Relaxed structures: F-43m CuI(110) on P42/nmc ZrO2(001)

3 cells of CuI(110) on 6 of ZrO2(001), with [1-1-2] along [100]; the film is strained by +4.1% and −1.9% in the plane and −0.6% along its normal. The learned potential PET-MAD placed the film on the substrate, for up to three pairs of terminations. DFT then relaxed up to 6 Å on each side of the interface, with the rest of the substrate held and the rest of the film rigid, and the same atoms of each slab alone.

The interface (27 Cu, 27 I, 84 O and 42 Zr atoms), relaxed in r2SCAN+rVV10:
180
Lattice="7.1917 0 0 0 10.7875 0 0 0 50.4" pbc="T T F"
O 1.779 0.008 6.971
O 5.375 0.008 6.971
O 1.779 3.604 6.971
O 5.375 3.604 6.971
O 1.779 7.199 6.971
O 5.375 7.199 6.971
Zr 1.781 1.804 7.918
Zr 5.377 1.804 7.918
Zr 1.781 5.4 7.918
Zr 5.377 5.4 7.918
Zr 1.781 8.995 7.918
Zr 5.377 8.995 7.918
O 3.58 1.808 8.856
O 7.176 1.808 8.856
O 3.58 5.404 8.856
O 7.176 5.404 8.856
O 3.58 9 8.856
O 7.176 9 8.856
O 1.781 0.009 9.588
O 5.377 0.009 9.588
O 1.781 3.605 9.588
O 5.377 3.605 9.588
O 1.781 7.201 9.588
O 5.377 7.201 9.588
Zr 3.577 0.001 10.558
Zr 7.173 0.001 10.558
Zr 3.577 3.597 10.558
Zr 7.173 3.597 10.558
Zr 3.577 7.193 10.558
Zr 7.173 7.193 10.558
O 3.589 1.799 11.563
O 7.185 1.799 11.563
O 3.589 5.395 11.563
O 7.185 5.395 11.563
O 3.589 8.991 11.563
O 7.185 8.991 11.563
O 1.796 0 12.168
O 5.392 0 12.168
O 1.796 3.596 12.168
O 5.392 3.596 12.168
O 1.796 7.192 12.168
O 5.392 7.192 12.168
Zr 1.798 1.798 13.178
Zr 5.394 1.798 13.178
Zr 1.798 5.394 13.178
Zr 5.394 5.394 13.178
Zr 1.798 8.99 13.178
Zr 5.394 8.99 13.178
O 0 1.798 14.219
O 3.596 1.798 14.219
O 0 5.394 14.219
O 3.596 5.394 14.219
O 0 8.99 14.219
O 3.596 8.99 14.219
O 1.798 0 14.737
O 5.394 0 14.737
O 1.798 3.596 14.737
O 5.394 3.596 14.737
O 1.798 7.192 14.737
O 5.394 7.192 14.737
Zr 0 0 15.778
Zr 3.596 0 15.778
Zr 0 3.596 15.778
Zr 3.596 3.596 15.778
Zr 0 7.192 15.778
Zr 3.596 7.192 15.778
O 0 1.798 16.819
O 3.596 1.798 16.819
O 0 5.394 16.819
O 3.596 5.394 16.819
O 0 8.99 16.819
O 3.596 8.99 16.819
O 1.798 0 17.338
O 5.394 0 17.338
O 1.798 3.596 17.338
O 5.394 3.596 17.338
O 1.798 7.192 17.338
O 5.394 7.192 17.338
Zr 1.798 1.798 18.379
Zr 5.394 1.798 18.379
Zr 1.798 5.394 18.379
Zr 5.394 5.394 18.379
Zr 1.798 8.99 18.379
Zr 5.394 8.99 18.379
O 0.001 1.839 19.386
O 3.598 1.769 19.404
O 3.592 5.403 19.392
O 7.189 5.39 19.386
O 0.002 8.974 19.401
O 3.595 9.032 19.386
O 1.794 7.192 19.93
O 1.754 0.021 20.041
O 5.399 -0.001 19.978
O 1.804 3.597 19.98
O 5.363 3.598 20.008
O 5.367 7.208 20.007
Zr 0.025 7.191 20.947
Zr 0.014 3.579 20.95
Zr 3.596 3.588 21.035
Zr 3.567 7.186 21.002
Zr 3.605 10.78 20.959
Zr 7.154 -0.001 21.062
O 6.872 1.834 21.931
O 7.015 5.381 21.925
O 3.287 9.018 21.921
O 3.403 1.747 21.998
O 3.528 5.399 21.95
O 7.023 8.949 21.979
O 1.629 7.128 22.589
O 1.611 3.578 22.69
O 5.311 10.7 22.714
O 5.014 3.61 22.829
O 5.099 7.22 22.789
O 1.462 0.04 22.869
Zr 5.322 1.771 23.602
Zr 1.221 5.377 23.608
Zr 1.817 8.94 23.57
Zr 1.827 1.828 23.738
Zr 4.87 5.433 23.739
Zr 5.513 8.937 23.742
O 0.114 8.553 24.528
O 3.588 1.562 24.596
O 7.074 1.978 24.558
O 6.71 5.248 24.564
O 3.002 5.492 24.577
O 3.551 9.102 24.592
Cu 4.283 9.606 26.343
Cu 6.758 2.331 26.482
Cu 2.562 5.813 26.558
I 4.88 6.942 26.677
I 1.995 3.267 26.752
I 6.621 10.512 26.836
I 1.107 6.762 28.51
I 5.626 3.22 28.584
I 3.154 10.371 28.574
Cu 3.259 2.151 28.72
Cu 0.778 9.306 28.698
Cu 5.91 5.776 28.756
Cu 4.431 9.411 30.641
Cu 6.846 2.204 30.657
Cu 2.141 5.808 30.71
I 4.559 6.796 30.715
I 2.068 3.195 30.763
I 6.845 10.381 30.771
Cu 3.297 2.192 32.806
I 5.707 3.169 32.807
Cu 5.694 5.787 32.806
I 0.913 6.765 32.807
Cu 0.9 9.383 32.806
I 3.31 10.361 32.807
Cu 6.893 2.192 34.91
I 2.111 3.169 34.91
Cu 2.098 5.787 34.91
I 4.508 6.765 34.91
Cu 4.495 9.383 34.91
I 6.906 10.361 34.91
Cu 3.297 2.192 37.014
I 5.707 3.169 37.014
Cu 5.694 5.787 37.014
I 0.913 6.765 37.014
Cu 0.9 9.383 37.014
I 3.31 10.361 37.014
I 2.05 3.223 39.041
I 4.448 6.819 39.041
I 6.845 10.415 39.041
Cu 6.872 2.232 39.268
Cu 2.077 5.828 39.268
Cu 4.474 9.424 39.268
I 5.461 3.208 41.164
I 0.666 6.804 41.164
I 3.063 10.4 41.164
Cu 2.911 2.19 41.295
Cu 5.308 5.786 41.295
Cu 0.514 9.382 41.295
Cu 0.383 2.057 42.092
Cu 2.78 5.653 42.092
Cu 5.177 9.249 42.092
I 2.092 3.491 43.328
I 4.489 7.087 43.328
I 6.886 10.683 43.328

The strained slab of F-43m CuI(110) alone (27 Cu and 27 I atoms), relaxed in r2SCAN+rVV10:
54
Lattice="7.1917 0 0 0 10.7875 0 0 0 30.24" pbc="T T F"
I 2.101 3.461 6.698
I 4.502 7.061 6.701
I 6.896 10.655 6.705
Cu 0.387 2.033 7.941
Cu 2.782 5.632 7.921
Cu 5.183 9.224 7.94
Cu 2.909 2.159 8.737
Cu 5.309 5.756 8.737
Cu 0.515 9.349 8.739
I 5.463 3.179 8.869
I 0.675 6.772 8.87
I 3.068 10.369 8.869
Cu 6.876 2.204 10.767
Cu 2.079 5.8 10.776
Cu 4.478 9.395 10.768
I 2.055 3.194 10.992
I 4.453 6.789 10.991
I 6.849 10.386 10.992
Cu 3.302 2.163 13.02
I 5.712 3.14 13.021
Cu 5.699 5.759 13.02
I 0.918 6.736 13.021
Cu 0.905 9.355 13.02
I 3.315 10.332 13.021
Cu 6.898 2.163 15.124
I 2.117 3.14 15.124
Cu 2.104 5.759 15.124
I 4.514 6.736 15.124
Cu 4.501 9.355 15.124
I 6.911 10.332 15.124
Cu 3.302 2.163 17.227
I 5.712 3.14 17.228
Cu 5.699 5.759 17.227
I 0.918 6.736 17.228
Cu 0.905 9.355 17.227
I 3.315 10.332 17.228
I 2.056 3.195 19.255
I 4.453 6.791 19.255
I 6.85 10.387 19.255
Cu 6.877 2.204 19.482
Cu 2.083 5.8 19.482
Cu 4.48 9.396 19.482
I 5.466 3.18 21.378
I 0.672 6.776 21.378
I 3.069 10.372 21.378
Cu 2.916 2.162 21.509
Cu 5.314 5.758 21.509
Cu 0.519 9.354 21.509
Cu 0.388 2.029 22.306
Cu 2.785 5.625 22.306
Cu 5.183 9.22 22.306
I 2.097 3.463 23.542
I 4.494 7.059 23.542
I 6.891 10.655 23.542
